Relaxed structures: Au5Sn with Pt on 6 of 20 Au sites and Zn on 2 of 4 Sn sites

The cell and atoms relaxed within their starting symmetry. The learned potential PET-MAD chose the sites of any additives.

The crystal (Au14Pt6Sn2Zn2), relaxed in r2SCAN:
24
Lattice="7.565 0.233 0.0463 0.9587 7.7621 -0.1444 3.5672 3.1487 7.0061" pbc="T T T"
Zn 8.057 4.422 0.039
Sn 4.684 8.031 0.495
Au 5.539 3.815 0.915
Pt 2.057 7.429 0.877
Pt 6.804 6.498 1.043
Pt 3.018 2.742 1.372
Au 7.876 2.563 2.024
Pt 4.215 5.969 2.206
Pt 9.115 5.254 2.308
Pt 5.234 1.489 2.752
Sn 8.168 7.613 3.23
Au 3.334 8.585 3.174
Au 6.499 4.761 3.355
Zn 3.993 3.671 3.568
Au 8.873 3.509 4.484
Au 5.447 7.19 4.457
Au 10.419 6.072 4.7
Au 6.207 2.606 5.147
Au 4.446 9.674 5.511
Au 9.357 8.593 5.61
Au 7.745 5.882 5.673
Au 5.01 4.98 6.194
Au 6.638 8.209 6.804
Au 9.921 4.405 6.999
